Relaxed structures from a DFT study of interstitial N at the coherent twin boundary on (111) in Al (Fm-3m)

They can include metastable forms, forms that only their symmetry keeps from distorting, and reference structures, such as a clean host or a free molecule. Many lattices were held, and may come from another functional. Learned potentials proposed many of the starting structures, and made any amorphous part.

A periodic cell with the fault and a point defect at one site (192 Al and 1 N atoms), relaxed in r2SCAN:
193
Lattice="8.4618 -4.8854 0 0 9.7708 0 0 0 36.9409" pbc="T T T"
Al 4.232 -0.816 2.244
Al 7.051 -0.816 2.244
Al 0 1.626 2.244
Al 2.819 1.626 2.249
Al 5.641 1.626 2.244
Al 1.411 4.07 2.244
Al 4.231 4.07 2.244
Al 7.052 4.07 2.244
Al 0 6.514 2.249
Al 2.821 6.512 2.244
Al 5.643 6.511 2.249
Al 1.41 8.955 2.244
Al 5.645 -1.634 4.547
Al 4.226 0.811 4.547
Al 7.053 0.817 4.547
Al 0 3.263 4.547
Al 2.817 3.252 4.547
Al 5.634 3.251 4.547
Al 1.409 5.703 4.547
Al 4.236 5.696 4.547
Al 2.828 8.137 4.547
Al 1.404 0.809 4.562
Al 7.058 5.694 4.562
Al 0 8.148 4.562
Al 7.048 -2.425 6.849
Al 2.84 -0.008 6.849
Al 4.226 2.438 6.848
Al 7.037 2.428 6.849
Al 1.415 2.461 6.849
Al 0 4.889 6.848
Al 5.622 4.877 6.849
Al 1.426 7.313 6.849
Al 4.236 7.324 6.848
Al 5.641 -0.002 6.86
Al 2.821 4.884 6.86
Al 0 9.769 6.898
N 0 9.769 8.812
Al 4.259 -0.819 9.186
Al 7.04 -0.79 9.186
Al 5.625 1.604 9.186
Al 2.866 1.653 9.187
Al 0 1.801 9.223
Al 6.901 3.982 9.223
Al 1.422 4.095 9.186
Al 4.203 4.066 9.186
Al 0 6.46 9.187
Al 2.837 6.489 9.186
Al 5.596 6.538 9.187
Al 1.561 8.868 9.223
Al 7.048 -2.455 11.52
Al 2.814 0.007 11.52
Al 5.641 -0.002 11.519
Al 1.414 2.431 11.52
Al 4.235 2.443 11.52
Al 7.063 2.443 11.52
Al 0 4.879 11.52
Al 2.821 4.884 11.519
Al 5.648 4.892 11.52
Al 1.4 7.328 11.52
Al 4.227 7.329 11.52
Al 0 9.769 11.646
Al 5.637 -1.628 13.828
Al 4.235 0.815 13.828
Al 7.052 0.808 13.828
Al 0 3.252 13.82
Al 2.825 3.257 13.828
Al 5.644 3.257 13.82
Al 1.41 5.693 13.828
Al 4.227 5.701 13.828
Al 2.818 8.142 13.82
Al 1.421 0.819 13.854
Al 7.041 5.704 13.854
Al 0 8.128 13.854
Al 4.23 -0.815 16.136
Al 7.052 -0.817 16.136
Al 0 1.632 16.142
Al 2.828 1.631 16.142
Al 5.643 1.627 16.136
Al 1.41 4.068 16.136
Al 4.232 4.07 16.136
Al 7.048 4.067 16.142
Al 0 6.504 16.142
Al 2.82 6.513 16.136
Al 5.634 6.516 16.142
Al 1.415 8.952 16.142
Al 7.051 -2.443 18.442
Al 2.822 -0.002 18.442
Al 5.641 -0.002 18.44
Al 1.411 2.442 18.442
Al 4.234 2.442 18.442
Al 7.051 2.44 18.442
Al 0 4.881 18.442
Al 2.821 4.884 18.44
Al 5.64 4.884 18.442
Al 1.411 7.325 18.442
Al 4.229 7.328 18.442
Al 0 9.769 18.44
Al 5.642 -1.629 20.741
Al 1.412 0.813 20.742
Al 4.232 0.812 20.741
Al 7.051 0.812 20.741
Al 0 3.256 20.743
Al 2.821 3.256 20.741
Al 5.641 3.255 20.743
Al 1.412 5.698 20.741
Al 4.23 5.697 20.741
Al 7.051 5.699 20.742
Al 0 8.139 20.742
Al 2.822 8.14 20.743
Al 4.231 -0.816 23.045
Al 7.052 -0.816 23.045
Al 0 1.627 23.045
Al 2.822 1.627 23.044
Al 5.641 1.627 23.045
Al 1.41 4.07 23.045
Al 4.231 4.069 23.045
Al 7.052 4.069 23.045
Al 0 6.511 23.044
Al 2.821 6.512 23.045
Al 5.64 6.513 23.044
Al 1.411 8.955 23.045
Al 7.051 -2.444 25.343
Al 2.822 -0.001 25.343
Al 5.641 -0.002 25.342
Al 1.412 2.441 25.343
Al 4.231 2.441 25.343
Al 7.052 2.44 25.343
Al 0 4.883 25.343
Al 2.821 4.884 25.342
Al 5.64 4.884 25.343
Al 1.41 7.325 25.343
Al 4.231 7.327 25.343
Al 0 9.769 25.344
Al 5.641 -1.631 27.662
Al 1.413 0.814 27.662
Al 4.231 0.813 27.662
Al 7.053 0.812 27.662
Al 0 3.255 27.661
Al 2.822 3.255 27.662
Al 5.642 3.255 27.661
Al 1.41 5.697 27.662
Al 4.231 5.699 27.662
Al 7.049 5.699 27.662
Al 0 8.138 27.662
Al 2.821 8.141 27.661
Al 7.052 -2.443 29.981
Al 2.822 -0.002 29.981
Al 5.641 -0.002 29.983
Al 1.411 2.442 29.981
Al 4.231 2.441 29.981
Al 7.051 2.44 29.981
Al 0 4.884 29.981
Al 2.821 4.884 29.983
Al 5.64 4.883 29.981
Al 1.412 7.326 29.981
Al 4.231 7.326 29.981
Al 0 9.769 29.981
Al 4.231 -0.816 32.279
Al 7.052 -0.816 32.279
Al 0 1.627 32.278
Al 2.822 1.627 32.278
Al 5.641 1.627 32.279
Al 1.41 4.07 32.279
Al 4.231 4.069 32.279
Al 7.052 4.069 32.278
Al 0 6.511 32.278
Al 2.821 6.512 32.279
Al 5.64 6.513 32.278
Al 1.411 8.955 32.278
Al 5.641 -1.63 34.581
Al 1.413 0.814 34.582
Al 4.231 0.813 34.581
Al 7.052 0.812 34.581
Al 0 3.255 34.582
Al 2.821 3.255 34.581
Al 5.642 3.255 34.582
Al 1.41 5.697 34.581
Al 4.231 5.698 34.581
Al 7.049 5.699 34.582
Al 0 8.138 34.582
Al 2.821 8.141 34.582
Al 7.052 -2.444 36.883
Al 2.821 -0.002 36.883
Al 5.641 -0.002 36.879
Al 1.411 2.441 36.883
Al 4.232 2.441 36.881
Al 7.051 2.441 36.883
Al 0 4.883 36.881
Al 2.821 4.884 36.879
Al 5.641 4.883 36.883
Al 1.411 7.326 36.883
Al 4.23 7.327 36.881
Al 0 9.769 36.881

A periodic cell with the fault and a point defect at one site (192 Al and 1 N atoms), relaxed in r2SCAN:
193
Lattice="8.4618 -4.8854 0 0 9.7708 0 0 0 36.9409" pbc="T T T"
Al 5.641 -3.256 2.269
Al 1.41 -0.813 2.271
Al 4.231 -0.813 2.271
Al 7.051 -0.813 2.269
Al 0 1.629 2.271
Al 2.82 1.629 2.271
Al 5.641 1.629 2.269
Al 1.41 4.072 2.271
Al 4.23 4.072 2.269
Al 7.051 4.072 2.271
Al 0 6.515 2.269
Al 2.821 6.515 2.269
Al 7.051 -4.07 4.573
Al 2.821 -1.627 4.573
Al 5.641 -1.627 4.572
Al 1.41 0.815 4.573
Al 4.231 0.815 4.573
Al 7.051 0.815 4.572
Al 0 3.258 4.573
Al 2.82 3.258 4.573
Al 5.641 3.258 4.572
Al 1.41 5.701 4.572
Al 4.231 5.701 4.572
Al 0 8.143 4.573
Al 4.232 -2.441 6.87
Al 7.052 -2.442 6.87
Al -0.001 0.001 6.87
Al 2.821 0.001 6.87
Al 5.641 0 6.87
Al 1.41 2.444 6.87
Al 4.23 2.443 6.87
Al 7.05 2.444 6.87
Al 0 4.887 6.87
Al 2.82 4.887 6.87
Al 5.641 4.886 6.87
Al 1.41 7.33 6.87
Al 5.64 -3.256 9.189
Al 8.461 -3.255 9.186
Al 1.41 -0.814 9.186
Al 4.231 -0.813 9.188
Al 7.051 -0.813 9.189
Al 2.821 1.63 9.186
Al 5.642 1.63 9.189
Al 1.41 4.073 9.188
Al 4.231 4.073 9.189
Al 7.051 4.072 9.188
Al 0 6.514 9.189
Al 2.821 6.514 9.189
Al 4.23 -2.441 11.506
Al 7.051 -2.441 11.506
Al 0 0.001 11.506
Al 2.82 0.001 11.506
Al 5.641 0.001 11.506
Al 1.41 2.444 11.506
Al 4.231 2.444 11.506
Al 7.051 2.444 11.506
Al 0 4.886 11.506
Al 2.82 4.886 11.506
Al 5.641 4.887 11.506
Al 1.41 7.329 11.506
Al 7.051 -4.07 13.802
Al 2.821 -1.627 13.802
Al 5.641 -1.627 13.802
Al 1.41 0.815 13.801
Al 4.231 0.815 13.802
Al 7.051 0.815 13.802
Al 0 3.258 13.802
Al 2.82 3.258 13.802
Al 5.641 3.258 13.802
Al 1.41 5.7 13.802
Al 4.231 5.701 13.802
Al -0.001 8.143 13.802
Al 5.641 -3.255 16.104
Al 8.46 -3.255 16.105
Al 4.231 -0.813 16.104
Al 7.051 -0.813 16.104
Al 2.822 1.631 16.105
Al 5.641 1.63 16.104
Al 1.41 4.073 16.104
Al 4.231 4.072 16.104
Al 7.051 4.072 16.104
Al 0 6.515 16.104
Al 2.82 6.515 16.104
Al 1.41 8.956 16.105
Al 4.232 -2.442 18.402
Al 7.051 -2.442 18.405
Al 2.823 0 18.405
Al 5.642 0.001 18.402
Al 1.41 2.447 18.405
Al 4.23 2.444 18.405
Al 7.05 2.443 18.402
Al 0 4.888 18.402
Al 2.82 4.888 18.402
Al 5.64 4.886 18.402
Al 8.459 4.885 18.405
Al 1.41 7.33 18.405
Al 2.823 -1.629 20.711
Al 5.643 -1.628 20.705
Al 8.461 -1.624 20.711
Al 1.41 0.815 20.71
Al 4.234 0.814 20.711
Al 7.051 0.815 20.706
Al 2.821 3.261 20.711
Al 5.639 3.257 20.705
Al 8.459 3.256 20.711
Al 1.41 5.703 20.705
Al 4.231 5.701 20.706
Al 7.048 5.7 20.711
Al 8.447 -3.247 22.999
Al 4.238 -0.817 23.008
Al 7.049 -0.807 23.016
Al 2.835 1.638 22.999
Al 5.647 1.629 23.016
Al 8.458 1.625 23.016
Al 1.41 4.08 23.008
Al 4.233 4.078 23.016
Al 7.044 4.068 23.008
Al 2.824 6.51 23.016
Al 5.635 6.514 23.016
Al 1.41 8.94 22.999
Al 7.024 -2.426 25.325
Al 2.91 -0.051 25.298
Al 5.651 0.003 25.337
Al 8.455 0.009 25.337
Al 7.048 2.434 25.337
Al 1.41 2.548 25.298
Al 4.258 2.46 25.325
Al 8.371 4.835 25.298
Al 2.827 4.895 25.337
Al 5.63 4.888 25.337
Al 1.41 7.297 25.325
Al 4.234 7.319 25.337
N 1.41 0.815 25.953
Al 5.638 -1.626 27.681
Al 8.437 -1.602 27.692
Al 4.265 0.824 27.692
Al 7.051 0.815 27.661
Al 8.452 3.224 27.692
Al 2.845 3.284 27.692
Al 5.644 3.26 27.681
Al 1.41 5.698 27.681
Al 4.231 5.701 27.661
Al 7.017 5.709 27.692
Al 2.83 8.109 27.692
Al 1.41 0.815 27.801
Al 4.226 -2.44 30.005
Al 7.039 -2.435 30.01
Al 2.829 -0.004 30.017
Al 5.638 0.004 30.005
Al 8.46 -0.003 30.005
Al 7.055 2.445 30.005
Al 1.41 2.453 30.017
Al 4.243 2.451 30.01
Al 2.821 4.882 30.005
Al 5.644 4.89 30.005
Al 8.453 4.882 30.017
Al 1.41 7.315 30.01
Al 5.64 -3.257 32.308
Al 8.458 -3.254 32.308
Al 4.235 -0.815 32.314
Al 7.052 -0.812 32.308
Al 2.824 1.631 32.308
Al 5.642 1.628 32.308
Al 8.46 1.63 32.308
Al 1.41 4.077 32.314
Al 4.23 4.074 32.308
Al 7.047 4.07 32.314
Al 2.822 6.515 32.308
Al 1.41 8.954 32.308
Al 7.051 -4.069 34.61
Al 2.819 -1.628 34.61
Al 5.642 -1.628 34.614
Al 8.46 -1.628 34.61
Al 1.41 0.815 34.606
Al 4.231 0.817 34.61
Al 7.051 0.815 34.617
Al 2.822 3.258 34.61
Al 5.64 3.258 34.614
Al 1.41 5.702 34.614
Al 4.231 5.701 34.617
Al 0.001 8.143 34.61
Al 8.46 -4.885 36.91
Al 4.231 -2.442 36.913
Al 7.052 -2.442 36.913
Al 2.822 0 36.91
Al 5.641 0.001 36.913
Al 1.41 2.445 36.91
Al 4.23 2.444 36.913
Al 7.051 2.444 36.913
Al 0 4.887 36.913
Al 2.82 4.887 36.913
Al 5.641 4.886 36.913
Al 1.41 7.33 36.913

A periodic cell with the fault and a point defect at one site (192 Al and 1 N atoms), relaxed in r2SCAN:
193
Lattice="8.4618 -4.8854 0 0 9.7708 0 0 0 36.9409" pbc="T T T"
Al 8.455 -3.255 2.227
Al 4.244 -0.824 2.23
Al 7.057 -0.818 2.233
Al 2.827 1.631 2.227
Al 5.636 1.623 2.233
Al 8.46 1.633 2.233
Al 1.41 4.085 2.23
Al 4.224 4.068 2.233
Al 7.038 4.062 2.23
Al 2.822 6.518 2.233
Al 5.645 6.508 2.233
Al 1.41 8.947 2.227
Al 1.41 0.813 4.432
Al 5.647 -1.634 4.547
Al 8.45 -1.602 4.538
Al 4.261 0.808 4.538
Al 8.442 3.231 4.538
Al 2.831 3.284 4.538
Al 5.635 3.252 4.547
Al 1.41 5.705 4.547
Al 7.021 5.694 4.538
Al 2.839 8.117 4.538
Al 7.051 0.813 4.56
Al 4.23 5.698 4.56
N 1.41 0.813 6.28
Al 7.025 -2.429 6.883
Al 2.916 -0.057 6.909
Al 5.654 -0.001 6.869
Al 8.454 0.01 6.869
Al 7.045 2.429 6.869
Al 4.256 2.456 6.883
Al 1.41 2.552 6.909
Al 8.366 4.828 6.909
Al 2.828 4.895 6.869
Al 5.627 4.885 6.869
Al 1.41 7.297 6.883
Al 4.236 7.314 6.869
Al 8.448 -3.251 9.231
Al 4.236 -0.819 9.222
Al 7.048 -0.808 9.213
Al 2.833 1.635 9.231
Al 5.649 1.626 9.213
Al 8.456 1.62 9.213
Al 1.41 4.076 9.222
Al 4.234 4.078 9.213
Al 7.045 4.066 9.222
Al 2.826 6.505 9.213
Al 5.632 6.511 9.213
Al 1.41 8.939 9.231
Al 7.048 -2.443 11.533
Al 2.824 -0.004 11.538
Al 5.642 0 11.538
Al 8.459 -0.001 11.538
Al 1.41 2.446 11.538
Al 4.234 2.443 11.533
Al 7.052 2.439 11.538
Al 2.822 4.884 11.538
Al 5.639 4.885 11.538
Al 8.457 4.881 11.538
Al 1.41 7.323 11.533
Al 4.23 7.325 11.538
Al 7.05 -4.071 13.835
Al 5.639 -1.629 13.836
Al 8.459 -1.63 13.835
Al 1.41 0.813 13.838
Al 4.232 0.815 13.835
Al 7.051 0.813 13.836
Al 2.823 3.255 13.835
Al 5.642 3.256 13.836
Al 1.41 5.697 13.836
Al 4.23 5.698 13.836
Al 0.001 8.138 13.835
Al 2.819 8.138 13.835
Al 8.461 -3.258 16.138
Al 4.23 -0.816 16.137
Al 7.052 -0.816 16.14
Al 2.821 1.627 16.138
Al 5.64 1.626 16.14
Al 8.461 1.628 16.14
Al 1.41 4.069 16.137
Al 4.229 4.07 16.14
Al 7.051 4.07 16.137
Al 2.821 6.513 16.14
Al 5.641 6.511 16.14
Al 1.41 8.954 16.138
Al 7.051 -2.444 18.438
Al 2.822 -0.003 18.438
Al 5.641 -0.002 18.439
Al 8.461 -0.001 18.439
Al 1.41 2.443 18.438
Al 4.231 2.441 18.438
Al 7.051 2.44 18.439
Al 2.821 4.884 18.439
Al 5.64 4.884 18.439
Al 8.46 4.883 18.438
Al 1.41 7.326 18.438
Al 4.231 7.326 18.439
Al 5.64 -1.63 20.738
Al 1.41 0.813 20.738
Al 4.23 0.813 20.736
Al 7.051 0.813 20.737
Al 0 3.255 20.736
Al 2.82 3.255 20.736
Al 5.641 3.256 20.738
Al 1.41 5.698 20.738
Al 4.23 5.698 20.737
Al 7.051 5.698 20.736
Al 0 8.141 20.736
Al 2.82 8.141 20.736
Al 4.23 -0.815 23.038
Al 7.051 -0.817 23.039
Al 0 1.627 23.04
Al 2.82 1.627 23.04
Al 5.64 1.627 23.039
Al 1.41 4.069 23.038
Al 4.23 4.069 23.039
Al 7.052 4.07 23.038
Al 0 6.513 23.039
Al 2.819 6.513 23.039
Al 5.642 6.512 23.039
Al 1.41 8.955 23.04
Al 7.052 -2.445 25.336
Al 2.82 -0.002 25.336
Al 5.641 -0.002 25.336
Al 1.41 2.441 25.336
Al 4.23 2.441 25.336
Al 7.051 2.441 25.336
Al -0.001 4.884 25.336
Al 2.82 4.884 25.336
Al 5.64 4.884 25.336
Al 1.41 7.327 25.336
Al 4.231 7.326 25.336
Al 0 9.769 25.336
Al 5.641 -1.631 27.653
Al 1.41 0.813 27.651
Al 4.231 0.812 27.653
Al 7.051 0.813 27.654
Al 0 3.256 27.653
Al 2.82 3.256 27.653
Al 5.64 3.255 27.653
Al 8.46 3.255 27.653
Al 1.41 5.699 27.653
Al 4.23 5.698 27.654
Al 7.05 5.697 27.653
Al 2.821 8.14 27.653
Al 7.05 -2.444 29.97
Al 2.82 -0.002 29.968
Al 5.64 -0.001 29.972
Al 1.41 2.441 29.968
Al 4.232 2.442 29.97
Al 7.051 2.441 29.972
Al -0.001 4.883 29.972
Al 2.82 4.883 29.972
Al 5.641 4.884 29.972
Al 1.41 7.325 29.97
Al 4.23 7.326 29.972
Al 0 9.769 29.968
Al 8.46 -3.258 32.27
Al 4.23 -0.816 32.267
Al 7.051 -0.816 32.267
Al 2.821 1.627 32.27
Al 5.641 1.627 32.267
Al 1.41 4.069 32.267
Al 4.231 4.069 32.267
Al 7.052 4.07 32.267
Al 0 6.512 32.267
Al 2.82 6.512 32.267
Al 5.641 6.513 32.267
Al 1.41 8.954 32.27
Al 5.639 -1.629 34.568
Al 1.41 0.813 34.572
Al 4.231 0.812 34.57
Al 7.051 0.813 34.564
Al 0 3.256 34.57
Al 2.82 3.256 34.57
Al 5.642 3.256 34.568
Al 8.46 3.255 34.57
Al 1.41 5.696 34.568
Al 4.23 5.698 34.564
Al 7.05 5.697 34.57
Al 2.821 8.141 34.57
Al 7.049 -2.443 36.865
Al 2.822 -0.003 36.868
Al 5.641 -0.001 36.869
Al 8.461 -0.001 36.869
Al 1.41 2.444 36.868
Al 4.232 2.442 36.865
Al 7.051 2.44 36.869
Al 2.821 4.884 36.869
Al 5.64 4.884 36.869
Al 8.459 4.882 36.868
Al 1.41 7.324 36.865
Al 4.23 7.326 36.869

A periodic cell with the fault and a point defect at one site (192 Al and 1 N atoms), relaxed in r2SCAN:
193
Lattice="8.4618 -4.8854 0 0 9.7708 0 0 0 36.9409" pbc="T T T"
Al 5.641 -3.256 2.261
Al 1.409 -0.814 2.262
Al 4.23 -0.814 2.262
Al 7.05 -0.814 2.261
Al 0 1.629 2.261
Al 2.82 1.629 2.262
Al 5.64 1.629 2.261
Al 8.461 1.63 2.261
Al 1.41 4.072 2.261
Al 4.229 4.072 2.261
Al 7.051 4.071 2.261
Al 2.82 6.515 2.261
Al 7.051 -4.07 4.564
Al 2.82 -1.628 4.563
Al 5.64 -1.627 4.564
Al 8.46 -1.628 4.564
Al 1.41 0.815 4.563
Al 4.23 0.815 4.563
Al 7.051 0.816 4.564
Al 2.82 3.257 4.564
Al 5.641 3.257 4.564
Al 1.41 5.7 4.564
Al 4.229 5.7 4.564
Al 0 8.143 4.564
Al 4.23 -2.442 6.861
Al 7.051 -2.442 6.862
Al 0 0 6.861
Al 2.82 0.001 6.86
Al 5.64 0 6.861
Al 1.41 2.443 6.861
Al 4.23 2.443 6.861
Al 7.051 2.443 6.862
Al -0.001 4.886 6.862
Al 2.82 4.886 6.862
Al 5.64 4.886 6.862
Al 1.41 7.329 6.861
Al 5.64 -3.256 9.179
Al 8.461 -3.256 9.179
Al 1.409 -0.814 9.178
Al 4.231 -0.814 9.178
Al 7.05 -0.814 9.179
Al 2.82 1.629 9.178
Al 5.641 1.629 9.179
Al 1.41 4.071 9.179
Al 4.23 4.071 9.179
Al 7.051 4.072 9.179
Al 0 6.515 9.179
Al 2.82 6.514 9.179
Al 8.461 -4.885 11.497
Al 4.23 -2.442 11.497
Al 7.051 -2.442 11.496
Al 2.82 0.001 11.495
Al 5.641 0 11.497
Al 1.41 2.444 11.497
Al 4.23 2.444 11.497
Al 7.05 2.443 11.496
Al -0.001 4.886 11.497
Al 2.82 4.887 11.496
Al 5.64 4.886 11.497
Al 1.409 7.329 11.497
Al 7.051 -4.07 13.793
Al 5.641 -1.628 13.794
Al 8.461 -1.628 13.793
Al 1.408 0.816 13.795
Al 4.232 0.816 13.795
Al 7.051 0.815 13.793
Al 2.82 3.259 13.794
Al 5.641 3.258 13.793
Al 8.46 3.257 13.794
Al 1.41 5.7 13.793
Al 4.23 5.7 13.793
Al 2.82 8.141 13.795
Al 5.642 -3.257 16.093
Al 4.234 -0.816 16.098
Al 7.052 -0.815 16.093
Al 0 1.629 16.097
Al 2.82 1.633 16.098
Al 5.64 1.629 16.097
Al 8.459 1.628 16.093
Al 1.41 4.074 16.093
Al 4.23 4.074 16.093
Al 7.049 4.071 16.093
Al 2.82 6.515 16.097
Al 1.406 8.955 16.098
Al 4.233 -2.445 18.398
Al 7.053 -2.443 18.393
Al 2.82 0.001 18.398
Al 5.645 -0.001 18.398
Al 1.409 2.448 18.398
Al 4.231 2.448 18.398
Al 7.049 2.442 18.393
Al -0.001 4.886 18.394
Al 2.82 4.888 18.393
Al 5.64 4.886 18.394
Al 8.457 4.885 18.398
Al 1.406 7.326 18.398
Al 5.644 -1.63 20.697
Al 8.454 -1.62 20.702
Al 1.39 0.826 20.685
Al 4.25 0.826 20.685
Al 7.061 0.817 20.702
Al 2.82 3.262 20.697
Al 5.647 3.265 20.702
Al 8.457 3.255 20.697
Al 1.406 5.691 20.702
Al 4.234 5.691 20.702
Al 7.041 5.702 20.702
Al 2.82 8.12 20.685
Al 8.437 -3.243 23.018
Al 4.33 -0.872 22.995
Al 7.066 -0.814 23.031
Al 5.664 1.643 23.018
Al 8.453 1.616 23.031
Al 2.82 1.745 22.995
Al 1.402 4.085 23.031
Al 4.238 4.085 23.031
Al 7.036 4.072 23.031
Al 2.82 6.487 23.018
Al 5.648 6.501 23.031
Al 1.309 8.899 22.995
N 2.82 0.001 23.598
Al -0.001 4.886 25.339
Al 5.64 4.886 25.339
Al 7.057 -2.446 25.353
Al 5.672 -0.005 25.363
Al 7.044 2.439 25.353
Al 1.399 2.473 25.363
Al 4.241 2.473 25.363
Al 2.82 4.894 25.353
Al 8.43 4.881 25.363
Al 1.389 7.304 25.363
Al 4.25 7.304 25.363
Al 2.82 0.001 25.452
Al 5.65 -1.633 27.689
Al 1.406 0.817 27.689
Al 4.234 0.817 27.689
Al 7.049 0.812 27.682
Al 0.003 3.257 27.682
Al 2.82 3.268 27.689
Al 5.637 3.257 27.682
Al 8.452 3.252 27.689
Al 1.408 5.703 27.682
Al 4.231 5.703 27.682
Al 7.053 5.698 27.682
Al 2.82 8.139 27.689
Al 7.053 -2.444 30.002
Al 2.82 0.001 30.004
Al 5.645 0 30.007
Al 1.408 2.448 30.007
Al 4.232 2.448 30.007
Al 7.048 2.442 30.002
Al -0.001 4.886 30.005
Al 2.82 4.889 30.002
Al 5.64 4.886 30.005
Al 8.456 4.885 30.007
Al 1.407 7.325 30.007
Al 4.233 7.325 30.007
Al 5.64 -3.257 32.302
Al 8.461 -3.256 32.302
Al 4.233 -0.815 32.301
Al 7.051 -0.813 32.302
Al 2.82 1.632 32.301
Al 5.641 1.629 32.302
Al 1.409 4.072 32.302
Al 4.23 4.072 32.302
Al 7.051 4.072 32.302
Al -0.001 6.514 32.302
Al 2.82 6.514 32.302
Al 1.407 8.956 32.301
Al 7.05 -4.071 34.606
Al 5.641 -1.628 34.605
Al 1.408 0.815 34.602
Al 4.231 0.815 34.602
Al 7.051 0.814 34.606
Al -0.001 3.258 34.606
Al 2.82 3.258 34.605
Al 5.64 3.258 34.606
Al 8.461 3.257 34.605
Al 1.409 5.7 34.606
Al 4.231 5.7 34.606
Al 2.82 8.142 34.602
Al 4.23 -2.442 36.903
Al 7.051 -2.442 36.904
Al -0.001 0.001 36.903
Al 2.82 0.001 36.903
Al 5.64 0.001 36.903
Al 1.409 2.443 36.903
Al 4.23 2.443 36.903
Al 7.051 2.443 36.904
Al -0.001 4.886 36.903
Al 2.82 4.886 36.904
Al 5.64 4.886 36.903
Al 1.41 7.329 36.903
